Relaxed structures from a DFT study of GeMe4 adsorbed on hydroxylated α-Al2O3(0001), with 15.3 bridging OH per nm²

They can include metastable forms and reference structures, such as a clean host or a free molecule. Learned potentials proposed many of the starting structures, and made any amorphous part.

The free adsorbate (C4GeH12), relaxed in r2SCAN+rVV10:
17
C4GeH12
Ge 0 0 0
C -0.846 -1.377 1.094
H -1.859 -1.578 0.742
H -0.903 -1.06 2.136
H -0.277 -2.307 1.05
C -1.043 1.646 0.105
H -1.1 2 1.135
H -0.587 2.429 -0.501
H -2.059 1.48 -0.257
C 1.809 0.332 0.656
H 1.785 0.67 1.693
H 2.299 1.1 0.056
H 2.409 -0.577 0.605
C 0.081 -0.601 -1.855
H -0.921 -0.792 -2.24
H 0.661 -1.522 -1.936
H 0.551 0.156 -2.484

A slab (Al49C4GeH33O84), relaxed in r2SCAN+rVV10 with the first 35 atoms held:
171
Lattice="12.5758 0 0 -6.2879 10.891 0 0 0 28" pbc="T T F"
Al 0.001 0 5
Al 8.085 1.556 5
Al 3.594 3.112 5
Al -0.897 4.668 5
Al 7.187 6.224 5
Al 2.696 7.78 5
Al -1.796 9.335 5
O 11.002 0.59 5.137
O 1.299 1.069 5.137
O 3.871 1.453 5.137
O 6.511 2.146 5.137
O 9.383 2.625 5.137
O -0.621 3.009 5.137
O 2.019 3.702 5.137
O 4.892 4.181 5.137
O 7.464 4.565 5.137
O -2.472 5.258 5.137
O 0.401 5.737 5.137
O 2.972 6.121 5.137
O 5.612 6.814 5.137
O -4.091 7.293 5.137
O -1.519 7.677 5.137
O 1.121 8.369 5.137
O 3.994 8.848 5.137
O 6.565 9.233 5.137
O -3.37 9.925 5.137
O -0.498 10.404 5.137
O 2.074 10.789 5.137
Al 5.391 1.038 6.002
Al 0.899 2.594 6.002
Al 8.984 4.149 6.002
Al 4.492 5.705 6.002
Al 0.001 7.261 6.002
Al -4.49 8.817 6.002
Al 3.594 10.373 6.002
Al 2.696 0.519 6.281
Al 10.78 2.075 6.281
Al 6.289 3.631 6.281
Al 1.797 5.187 6.281
Al -2.694 6.743 6.281
Al 5.391 8.299 6.281
Al 0.899 9.854 6.28
O 4.275 0.066 7.281
O 6.789 0.56 7.278
O 9.598 0.933 7.279
O -0.216 1.621 7.281
O 2.298 2.115 7.278
O 5.106 2.489 7.279
O 7.868 3.177 7.282
O 10.382 3.671 7.279
O 0.615 4.045 7.279
O 3.377 4.733 7.28
O 5.891 5.227 7.278
O 8.7 5.6 7.279
O -1.114 6.289 7.281
O 1.399 6.782 7.278
O 4.208 7.156 7.279
O 6.97 7.845 7.281
O -3.092 8.338 7.278
O -0.283 8.712 7.279
O 2.479 9.4 7.28
O 4.992 9.894 7.278
O -4.774 10.268 7.279
Al 3.594 3.111 8.149
Al 8.087 1.554 8.151
Al -0.897 4.666 8.152
Al 7.188 6.222 8.152
Al 2.696 7.778 8.151
Al -1.795 9.334 8.15
Al -6.286 10.89 8.152
Al 5.387 1.038 8.611
Al 0.895 2.594 8.611
Al 8.98 4.15 8.612
Al 4.49 5.706 8.611
Al -0.002 7.262 8.611
Al -4.494 8.818 8.613
Al 3.592 10.373 8.612
O 8.361 0.121 9.462
O 11.186 0.478 9.469
O 1.112 0.964 9.466
O 3.869 1.677 9.465
O 6.693 2.033 9.471
O 9.197 2.52 9.466
O -0.622 3.233 9.464
O 2.203 3.59 9.465
O 4.707 4.076 9.465
O 7.462 4.789 9.465
O -2.288 5.146 9.469
O 0.214 5.632 9.466
O 2.97 6.344 9.463
O 5.796 6.701 9.469
O 8.299 7.188 9.467
O -1.521 7.9 9.464
O 1.305 8.257 9.468
O 3.807 8.743 9.466
O 6.563 9.456 9.463
O -3.187 9.813 9.469
O -0.683 10.299 9.464
Al 2.694 0.517 10.39
Al 10.781 2.074 10.388
Al 6.29 3.629 10.388
Al 1.797 5.186 10.385
Al -2.694 6.742 10.388
Al 5.391 8.297 10.388
Al 0.901 9.852 10.385
Al 12.554 0.02 10.723
Al 8.064 1.576 10.722
Al 3.572 3.13 10.716
Al -0.921 4.688 10.723
Al 7.165 6.244 10.724
Al 2.674 7.799 10.723
Al -1.816 9.355 10.72
O 6.944 0.439 11.609
H 4.823 0.609 11.639
O 9.604 1.1 11.568
O -0.422 1.542 11.629
O 2.442 2.005 11.604
H 0.332 2.156 11.648
O 5.11 2.659 11.576
O 7.661 3.096 11.629
O -2.045 3.556 11.611
O 0.621 4.213 11.57
O 3.172 4.655 11.62
O 6.04 5.111 11.613
H 3.923 5.272 11.643
O 8.706 5.769 11.569
O -1.321 6.21 11.629
O 1.549 6.666 11.61
O 4.215 7.32 11.567
O 6.763 7.765 11.629
O -2.941 8.226 11.612
O -0.276 8.88 11.569
O 2.274 9.32 11.628
O 5.141 9.778 11.61
H 3.028 9.933 11.65
O -4.77 10.438 11.572
O -2.213 10.88 11.62
H 8.414 3.71 11.654
H -0.568 6.825 11.651
H 7.515 8.381 11.653
H 7.351 0.148 12.429
H -1.649 3.269 12.437
H 6.438 4.826 12.44
H 1.941 6.384 12.439
H -2.544 7.939 12.438
H 5.534 9.495 12.439
H 9.768 1.357 12.475
H 2.796 1.731 12.453
H 5.258 2.957 12.474
H 0.785 4.478 12.474
H 8.873 6.028 12.475
H 4.385 7.573 12.474
H -0.11 9.149 12.473
H -4.621 10.695 12.482
H 3.207 0.065 13.825
H 5.937 1.26 13.75
H 3.5 3.673 13.823
H 1.852 0.952 14.591
C 2.822 0.478 14.761
C 5.902 1.275 14.84
C 3.666 3.58 14.899
H 6.161 0.28 15.209
H 6.652 1.98 15.204
H 4.461 4.272 15.184
H 2.75 3.896 15.404
Ge 4.119 1.767 15.469
H -3.607 10.548 15.466
C 4.091 1.718 17.422
H 4.368 0.727 17.783
H 3.094 1.954 17.797
H 4.794 2.443 17.832

A slab (Al49C4GeH33O84), relaxed in r2SCAN+rVV10 with the first 35 atoms held:
171
Lattice="12.5758 0 0 -6.2879 10.891 0 0 0 28" pbc="T T F"
Al 0.001 0 5
Al 8.085 1.556 5
Al 3.594 3.112 5
Al -0.897 4.668 5
Al 7.187 6.224 5
Al 2.696 7.78 5
Al -1.796 9.335 5
O 11.002 0.59 5.137
O 1.299 1.069 5.137
O 3.871 1.453 5.137
O 6.511 2.146 5.137
O 9.383 2.625 5.137
O -0.621 3.009 5.137
O 2.019 3.702 5.137
O 4.892 4.181 5.137
O 7.464 4.565 5.137
O -2.472 5.258 5.137
O 0.401 5.737 5.137
O 2.972 6.121 5.137
O 5.612 6.814 5.137
O -4.091 7.293 5.137
O -1.519 7.677 5.137
O 1.121 8.369 5.137
O 3.994 8.848 5.137
O 6.565 9.233 5.137
O -3.37 9.925 5.137
O -0.498 10.404 5.137
O 2.074 10.789 5.137
Al 5.391 1.038 6.002
Al 0.899 2.594 6.002
Al 8.984 4.149 6.002
Al 4.492 5.705 6.002
Al 0.001 7.261 6.002
Al -4.49 8.817 6.002
Al 3.594 10.373 6.002
Al 2.697 0.519 6.281
Al 10.78 2.074 6.28
Al 6.289 3.631 6.282
Al 1.797 5.186 6.28
Al -2.694 6.743 6.281
Al 5.391 8.299 6.281
Al 0.898 9.856 6.281
O 4.275 0.067 7.28
O 6.789 0.561 7.277
O 9.599 0.933 7.278
O -0.214 1.62 7.281
O 2.297 2.117 7.277
O 5.106 2.491 7.278
O 7.869 3.178 7.281
O 10.382 3.67 7.277
O 0.614 4.045 7.28
O 3.375 4.736 7.283
O 5.889 5.228 7.278
O 8.7 5.6 7.279
O -1.114 6.287 7.28
O 1.398 6.782 7.281
O 4.206 7.156 7.28
O 6.972 7.843 7.281
O -3.089 8.337 7.279
O -0.284 8.711 7.28
O 2.478 9.402 7.279
O 4.994 9.894 7.276
O -4.772 10.267 7.278
Al -0.9 4.665 8.146
Al 2.694 7.782 8.146
Al -6.282 10.886 8.149
Al 8.085 1.555 8.155
Al 3.595 3.111 8.153
Al 7.188 6.221 8.152
Al -1.795 9.338 8.156
Al 5.387 1.043 8.614
Al 0.898 2.588 8.61
Al 8.976 4.147 8.611
Al 4.487 5.709 8.613
Al -0.002 7.264 8.608
Al -4.486 8.815 8.614
Al 3.593 10.377 8.608
O 8.364 0.13 9.456
O 11.192 0.471 9.465
O 1.12 0.96 9.466
O 3.867 1.683 9.461
O 6.695 2.041 9.467
O 9.2 2.52 9.467
O -0.625 3.223 9.461
O 2.198 3.592 9.468
O 4.698 4.083 9.468
O 7.46 4.79 9.464
O -2.291 5.138 9.468
O 0.206 5.632 9.472
O 2.961 6.351 9.473
O 5.795 6.703 9.469
O 8.302 7.186 9.47
O -1.515 7.885 9.472
O 1.302 8.265 9.472
O 3.814 8.743 9.457
O 6.568 9.452 9.461
O -3.178 9.802 9.471
O -0.683 10.3 9.459
Al 2.711 0.51 10.389
Al 10.781 2.054 10.387
Al 6.284 3.634 10.392
Al 1.787 5.188 10.374
Al -2.691 6.735 10.392
Al 5.397 8.296 10.386
Al 0.903 9.887 10.39
Al 12.567 0.013 10.719
Al 8.068 1.589 10.733
Al 3.562 3.143 10.727
Al -0.937 4.646 10.714
Al 7.167 6.244 10.724
Al 2.687 7.822 10.707
Al -1.784 9.336 10.733
O 6.927 0.475 11.587
H 4.851 0.585 11.629
O 9.608 1.086 11.561
O -0.415 1.532 11.626
O 2.453 1.998 11.62
H 0.345 2.137 11.644
O 5.103 2.681 11.566
O 7.661 3.11 11.629
O 10.523 3.525 11.608
O 0.621 4.222 11.556
O 3.143 4.681 11.623
O 6.035 5.121 11.608
H 3.901 5.291 11.65
O 8.708 5.767 11.571
O 1.49 6.732 11.618
O 4.205 7.322 11.571
O 6.766 7.765 11.628
O -2.907 8.21 11.625
O -0.243 8.998 11.63
O 2.291 9.339 11.606
O 5.149 9.775 11.606
H 3.038 9.961 11.639
O -4.759 10.43 11.567
O -2.201 10.875 11.603
H 8.408 3.732 11.654
O -1.337 6.15 11.652
H -0.501 6.628 11.673
H 7.512 8.388 11.656
H 0.189 8.166 11.849
H 7.201 0.098 12.426
H 2.855 1.703 12.441
H -1.67 3.248 12.443
H 6.41 4.833 12.444
H 5.54 9.496 12.438
H 9.774 1.316 12.475
H 5.269 2.904 12.481
H 0.814 4.392 12.476
H 8.866 6.034 12.476
H 1.868 6.445 12.455
H 4.366 7.598 12.473
H -2.511 7.943 12.458
H -4.616 10.681 12.481
H 5.714 1.36 13.719
H -3.119 10.13 13.698
H -0.218 9.221 14.101
C -3.295 10.388 14.743
H 2.322 0.358 14.802
C 5.429 1.556 14.753
H 4.677 2.349 14.776
C -0.326 9.345 15.181
H 6.31 1.903 15.296
H -3.772 9.547 15.251
Ge -1.564 10.806 15.548
H -0.695 8.411 15.61
H 0.656 9.552 15.61
C 4.517 0.168 17.474
H 3.827 0.988 17.682
H 5.477 0.402 17.935
H -2.164 10.154 17.94

A slab (Al49C4GeH33O84), relaxed in r2SCAN+rVV10 with the first 35 atoms held:
171
Lattice="12.5758 0 0 -6.2879 10.891 0 0 0 28" pbc="T T F"
Al 0.001 0 5
Al 8.085 1.556 5
Al 3.594 3.112 5
Al -0.897 4.668 5
Al 7.187 6.224 5
Al 2.696 7.78 5
Al -1.796 9.335 5
O 11.002 0.59 5.137
O 1.299 1.069 5.137
O 3.871 1.453 5.137
O 6.511 2.146 5.137
O 9.383 2.625 5.137
O -0.621 3.009 5.137
O 2.019 3.702 5.137
O 4.892 4.181 5.137
O 7.464 4.565 5.137
O -2.472 5.258 5.137
O 0.401 5.737 5.137
O 2.972 6.121 5.137
O 5.612 6.814 5.137
O -4.091 7.293 5.137
O -1.519 7.677 5.137
O 1.121 8.369 5.137
O 3.994 8.848 5.137
O 6.565 9.233 5.137
O -3.37 9.925 5.137
O -0.498 10.404 5.137
O 2.074 10.789 5.137
Al 5.391 1.038 6.002
Al 0.899 2.594 6.002
Al 8.984 4.149 6.002
Al 4.492 5.705 6.002
Al 0.001 7.261 6.002
Al -4.49 8.817 6.002
Al 3.594 10.373 6.002
Al 2.696 0.519 6.281
Al 10.78 2.075 6.281
Al 6.289 3.631 6.281
Al 1.797 5.187 6.281
Al -2.694 6.743 6.281
Al 5.39 8.299 6.282
Al 0.899 9.854 6.281
O 4.276 0.066 7.281
O 6.789 0.559 7.278
O 9.598 0.933 7.279
O -0.216 1.621 7.281
O 2.297 2.115 7.278
O 5.107 2.489 7.278
O 7.868 3.177 7.281
O 10.382 3.671 7.278
O 0.615 4.045 7.279
O 3.377 4.733 7.281
O 5.891 5.227 7.278
O 8.699 5.601 7.279
O -1.114 6.289 7.28
O 1.399 6.783 7.279
O 4.208 7.157 7.28
O 6.97 7.845 7.281
O -3.092 8.338 7.278
O -0.283 8.712 7.279
O 2.479 9.401 7.281
O 4.992 9.894 7.278
O -4.775 10.268 7.279
Al 3.595 3.111 8.15
Al 8.086 1.555 8.152
Al -0.897 4.667 8.151
Al 7.187 6.222 8.152
Al 2.696 7.778 8.152
Al -1.795 9.334 8.151
Al -6.287 10.89 8.151
Al 5.388 1.038 8.612
Al 0.896 2.594 8.611
Al 8.98 4.151 8.612
Al 4.489 5.707 8.612
Al -0.002 7.262 8.612
Al -4.494 8.818 8.612
Al 3.591 10.373 8.613
O 8.36 0.121 9.465
O 11.186 0.478 9.469
O 1.112 0.965 9.466
O 3.868 1.676 9.462
O 6.695 2.034 9.467
O 9.196 2.521 9.466
O -0.623 3.233 9.463
O 2.202 3.589 9.469
O 4.706 4.075 9.464
O 7.462 4.789 9.464
O -2.289 5.146 9.468
O 0.214 5.632 9.466
O 2.97 6.345 9.464
O 5.796 6.702 9.469
O 8.298 7.188 9.467
O -1.521 7.9 9.464
O 1.305 8.257 9.469
O 3.807 8.745 9.468
O 6.562 9.456 9.463
O -3.186 9.813 9.467
O -0.684 10.3 9.467
Al 2.696 0.518 10.385
Al 10.779 2.074 10.386
Al 6.29 3.63 10.387
Al 1.797 5.185 10.388
Al -2.694 6.741 10.387
Al 5.391 8.298 10.389
Al 0.9 9.853 10.388
Al 12.556 0.021 10.723
Al 8.062 1.577 10.723
Al 3.574 3.13 10.72
Al -0.921 4.688 10.721
Al 7.164 6.244 10.723
Al 2.673 7.799 10.725
Al -1.819 9.355 10.722
O 6.935 0.445 11.609
H 4.829 0.599 11.636
O 9.604 1.1 11.568
O -0.42 1.546 11.626
O 2.448 2.002 11.611
H 0.328 2.169 11.638
O 5.114 2.655 11.564
O 7.661 3.098 11.629
O -2.046 3.555 11.61
O 0.618 4.214 11.571
O 3.176 4.655 11.618
O 6.038 5.112 11.609
H 3.928 5.271 11.644
O 8.705 5.768 11.568
O -1.322 6.209 11.629
O 1.547 6.666 11.611
H -0.568 6.823 11.65
O 4.215 7.324 11.57
O 6.763 7.766 11.629
O -2.943 8.223 11.612
H 7.516 8.38 11.65
O -0.278 8.88 11.569
O 2.271 9.321 11.63
O 5.144 9.782 11.613
O -4.764 10.434 11.562
O -2.216 10.879 11.627
H 8.415 3.712 11.651
H 3.023 9.937 11.653
H 7.322 0.165 12.442
H 2.839 1.705 12.437
H -1.649 3.271 12.436
H 6.428 4.823 12.438
H 1.926 6.385 12.447
H -2.542 7.935 12.435
H 5.539 9.502 12.443
H 9.77 1.358 12.474
H 5.285 2.885 12.477
H 0.763 4.486 12.478
H 8.873 6.026 12.473
H 4.381 7.582 12.476
H -0.11 9.137 12.475
H -4.596 10.666 12.475
H 2.377 4.035 13.748
H 0.837 1.143 13.839
H 4.318 1.275 13.945
C 1.185 0.882 14.841
C 2.042 3.962 14.785
H 0.964 4.133 14.84
H -4.661 10.774 14.826
C 4.287 1.682 14.958
H 4.962 2.539 15.016
H 2.542 4.74 15.364
H 0.311 0.853 15.496
Ge 2.477 2.197 15.5
H 4.664 0.91 15.632
C 2.404 2.247 17.451
H 1.423 2.586 17.788
H 3.158 2.929 17.845
H 2.586 1.255 17.867

A slab (Al49C4GeH33O84), relaxed in r2SCAN+rVV10 with the first 35 atoms held:
171
Lattice="12.5758 0 0 -6.2879 10.891 0 0 0 28" pbc="T T F"
Al 0.001 0 5
Al 8.085 1.556 5
Al 3.594 3.112 5
Al -0.897 4.668 5
Al 7.187 6.224 5
Al 2.696 7.78 5
Al -1.796 9.335 5
O 11.002 0.59 5.137
O 1.299 1.069 5.137
O 3.871 1.453 5.137
O 6.511 2.146 5.137
O 9.383 2.625 5.137
O -0.621 3.009 5.137
O 2.019 3.702 5.137
O 4.892 4.181 5.137
O 7.464 4.565 5.137
O -2.472 5.258 5.137
O 0.401 5.737 5.137
O 2.972 6.121 5.137
O 5.612 6.814 5.137
O -4.091 7.293 5.137
O -1.519 7.677 5.137
O 1.121 8.369 5.137
O 3.994 8.848 5.137
O 6.565 9.233 5.137
O -3.37 9.925 5.137
O -0.498 10.404 5.137
O 2.074 10.789 5.137
Al 5.391 1.038 6.002
Al 0.899 2.594 6.002
Al 8.984 4.149 6.002
Al 4.492 5.705 6.002
Al 0.001 7.261 6.002
Al -4.49 8.817 6.002
Al 3.594 10.373 6.002
Al 2.696 0.519 6.281
Al 10.78 2.075 6.281
Al 6.289 3.631 6.281
Al 1.798 5.187 6.281
Al -2.694 6.742 6.281
Al 5.39 8.298 6.281
Al 0.899 9.854 6.281
O 4.275 0.065 7.282
O 6.789 0.559 7.278
O 9.598 0.933 7.279
O -0.216 1.621 7.28
O 2.298 2.115 7.278
O 5.107 2.489 7.279
O 7.869 3.177 7.281
O 10.382 3.671 7.278
O 0.615 4.045 7.279
O 3.377 4.733 7.281
O 5.891 5.226 7.278
O 8.7 5.6 7.278
O -1.114 6.288 7.28
O 1.399 6.782 7.278
O 4.208 7.156 7.279
O 6.97 7.845 7.28
O -3.092 8.339 7.278
O -0.283 8.712 7.279
O 2.479 9.4 7.28
O 4.993 9.894 7.278
O -4.774 10.268 7.279
Al 0.002 -0.001 8.149
Al 7.188 6.222 8.149
Al 8.086 1.554 8.152
Al 3.595 3.11 8.152
Al -0.896 4.666 8.151
Al 2.697 7.778 8.151
Al -1.794 9.333 8.151
Al 5.388 1.038 8.612
Al 0.897 2.594 8.611
Al 8.981 4.149 8.611
Al 4.489 5.706 8.612
Al -0.001 7.261 8.611
Al -4.493 8.817 8.611
Al 3.591 10.373 8.611
O 8.361 0.121 9.464
O 11.186 0.478 9.466
O 1.114 0.964 9.465
O 3.869 1.677 9.465
O 6.695 2.034 9.469
O 9.197 2.52 9.466
O -0.622 3.232 9.463
O 2.203 3.589 9.469
O 4.706 4.076 9.467
O 7.462 4.788 9.463
O -2.288 5.144 9.467
O 0.215 5.631 9.466
O 2.97 6.344 9.463
O 5.796 6.701 9.467
O 8.301 7.186 9.463
O -1.52 7.9 9.462
O 1.305 8.257 9.468
O 3.807 8.743 9.465
O 6.564 9.456 9.464
O -3.188 9.812 9.47
O -0.684 10.299 9.466
Al 2.697 0.517 10.388
Al 10.78 2.073 10.385
Al 6.289 3.629 10.388
Al 1.799 5.185 10.388
Al -2.691 6.74 10.384
Al 5.39 8.296 10.388
Al 0.901 9.852 10.389
Al 12.555 0.018 10.717
Al 8.063 1.576 10.723
Al 3.571 3.132 10.723
Al -0.919 4.686 10.723
Al 7.168 6.242 10.718
Al 2.674 7.799 10.723
Al -1.817 9.355 10.721
O 6.939 0.443 11.611
O 9.605 1.1 11.57
O -0.42 1.542 11.622
O 2.448 1.998 11.614
H 0.331 2.159 11.645
O 5.113 2.656 11.569
O 7.662 3.098 11.629
O -2.043 3.554 11.61
O 0.622 4.209 11.567
O 3.171 4.653 11.629
O 6.042 5.115 11.611
O 8.707 5.767 11.569
O -1.319 6.208 11.627
O 1.549 6.666 11.61
H -0.565 6.822 11.649
O 4.215 7.325 11.569
O 6.773 7.769 11.614
O -2.938 8.218 11.607
H 7.521 8.39 11.633
O -0.276 8.879 11.568
O 2.273 9.32 11.629
O 5.137 9.781 11.605
H 3.028 9.934 11.649
O -4.771 10.439 11.578
O -2.22 10.876 11.628
H 4.822 0.599 11.652
H 8.415 3.713 11.651
H 3.923 5.269 11.653
H 7.334 0.157 12.438
H 2.848 1.713 12.438
H -1.651 3.271 12.439
H 6.437 4.829 12.438
H 1.943 6.383 12.439
H -2.535 7.93 12.43
H 9.77 1.363 12.475
H 5.279 2.916 12.475
H 0.791 4.464 12.474
H 8.873 6.035 12.472
H 4.367 7.572 12.483
H -0.114 9.134 12.476
H 5.495 9.503 12.451
H -4.626 10.745 12.473
H -3.899 9.086 13.742
H -0.165 0.431 13.849
H 5.968 7.757 13.778
H 4.603 8.456 14.707
C 5.624 8.07 14.768
C -3.929 9.081 14.832
C -0.037 0.323 14.927
H -3.592 8.103 15.183
H -3.232 9.835 15.203
H 0.683 1.073 15.261
H 11.579 0.546 15.4
H 5.616 7.193 15.419
Ge 6.838 9.433 15.478
C 6.828 9.356 17.43
H 7.175 8.382 17.775
H 5.821 9.518 17.816
H -5.093 10.122 17.848
